Relaxed structures: Pnnm CuSe2(010) on Fm-3m TaN(100)

3 cells of CuSe2(010) on 6 of TaN(100), with [101] along [011]; the film is strained by +4.8% and −1.8% in the plane and −1.8% along its normal. The learned potential PET-MAD placed the film on the substrate, for up to three pairs of terminations. DFT then relaxed up to 6 Å on each side of the interface, with the rest of the substrate held and the rest of the film rigid, and the same atoms of each slab alone.

The interface (12 Cu, 36 N, 24 Se and 36 Ta atoms), relaxed in r2SCAN+rVV10:
108
Lattice="6.2063 0 0 0 9.3095 0 0 0 38.4" pbc="T T F"
N 2.826 3.003 6.966
N 5.929 3.003 6.966
N 2.826 6.106 6.966
N 5.929 6.106 6.966
N 2.826 9.209 6.966
N 5.929 9.209 6.966
Ta 1.272 1.448 7.327
Ta 4.376 1.448 7.327
Ta 1.272 4.551 7.327
Ta 4.376 4.551 7.327
Ta 1.272 7.654 7.327
Ta 4.376 7.654 7.327
Ta 2.865 3.025 9.253
Ta 5.969 3.025 9.253
Ta 2.865 6.128 9.253
Ta 5.969 6.128 9.253
Ta 2.865 9.231 9.253
Ta 5.969 9.231 9.253
N 1.314 1.476 9.504
N 4.418 1.476 9.504
N 1.314 4.58 9.504
N 4.418 4.58 9.504
N 1.314 7.683 9.504
N 4.418 7.683 9.504
N 2.802 3.011 11.507
N 5.905 3.011 11.507
N 2.802 6.114 11.507
N 5.905 6.114 11.507
N 2.802 9.217 11.507
N 5.905 9.217 11.507
Ta 1.259 1.462 11.719
Ta 4.362 1.462 11.719
Ta 1.259 4.565 11.719
Ta 4.362 4.565 11.719
Ta 1.259 7.668 11.719
Ta 4.362 7.668 11.719
Ta 6.117 0.009 13.735
Ta 6.083 2.974 13.724
Ta 2.938 3.127 13.694
Ta 5.838 6.164 13.712
Ta 2.781 9.196 13.729
Ta 3.001 6.119 13.752
N 4.426 1.463 13.91
N 1.328 4.658 13.933
N 1.319 7.57 13.92
N 4.46 7.83 13.917
N 1.457 1.562 13.96
N 4.522 4.511 13.993
N 5.865 6.121 15.944
N 2.865 9.13 15.941
N 6.07 0.055 15.95
N 6.042 2.983 15.976
N 2.818 3.109 15.97
N 2.971 6.156 15.997
Ta 1.27 7.614 16.147
Ta 1.485 1.463 16.192
Ta 4.371 1.477 16.153
Ta 4.443 4.481 16.245
Ta 1.268 4.718 16.184
Ta 4.554 7.799 16.152
Ta 3.03 0.093 18.245
Ta 3.07 3.01 18.174
Ta 6.027 6.108 18.193
Ta 6.013 9.095 18.229
N 1.37 1.511 18.31
N 4.66 1.51 18.339
Ta 6.076 3.094 18.256
Ta 2.769 6.155 18.271
N 4.382 7.63 18.265
N 1.42 7.761 18.32
N 1.443 4.512 18.378
N 4.453 4.669 18.444
Se 3.419 0.478 20.818
Se 5.893 3.486 20.827
Se 2.143 6.496 20.808
Se 5.734 8.43 20.844
Cu 6.006 5.958 21.374
Cu 3.675 2.836 21.6
Cu 1.344 0.054 21.983
Se 3.642 5.296 22.13
Se 1.367 2.421 22.188
Se 0.351 5.493 23.831
Se 4.457 2.258 23.931
Se 2.372 8.478 23.953
Cu 0.552 2.964 24.613
Cu 2.682 5.946 24.58
Cu 4.641 9.158 24.757
Se 4.988 6.678 25.163
Se 0.809 0.365 25.27
Se 2.909 3.469 25.28
Se 3.919 0.412 26.992
Se 5.988 3.515 26.992
Se 1.85 6.618 26.992
Cu 3.656 2.941 27.73
Cu 5.725 6.044 27.73
Cu 1.587 9.147 27.73
Se 1.307 2.352 28.337
Se 3.376 5.455 28.337
Se 5.444 8.558 28.337
Se 4.338 2.439 30.237
Se 0.201 5.542 30.237
Se 2.269 8.646 30.237
Cu 0.564 2.943 30.575
Cu 2.633 6.046 30.575
Cu 4.702 9.149 30.575
Se 0.662 0.549 31.483
Se 2.731 3.652 31.483
Se 4.8 6.755 31.483

The strained slab of Pnnm CuSe2(010) alone (12 Cu and 24 Se atoms), relaxed in r2SCAN+rVV10:
36
Lattice="6.2063 0 0 0 9.3095 0 0 0 24" pbc="T T F"
Se 3.722 0.582 6.688
Se 5.79 3.685 6.687
Se 1.653 6.788 6.686
Cu 3.627 2.962 7.569
Cu 5.696 6.064 7.569
Cu 1.559 9.166 7.569
Se 1.211 2.439 7.9
Se 3.28 5.542 7.899
Se 5.349 8.645 7.901
Se 4.384 2.366 9.829
Se 0.247 5.468 9.829
Se 2.316 8.571 9.829
Cu 0.519 2.945 10.445
Cu 2.588 6.048 10.445
Cu 4.657 9.151 10.445
Se 0.774 0.428 11.15
Se 2.842 3.532 11.15
Se 4.912 6.635 11.15
Se 3.881 0.432 12.833
Se 5.95 3.535 12.833
Se 1.812 6.639 12.833
Cu 3.618 2.961 13.571
Cu 5.687 6.064 13.571
Cu 1.549 9.168 13.571
Se 1.269 2.373 14.178
Se 3.337 5.476 14.178
Se 5.406 8.579 14.178
Se 4.3 2.46 16.078
Se 0.163 5.563 16.078
Se 2.231 8.666 16.078
Cu 0.526 2.963 16.416
Cu 2.595 6.066 16.416
Cu 4.664 9.17 16.416
Se 0.624 0.569 17.325
Se 2.693 3.672 17.325
Se 4.761 6.776 17.325
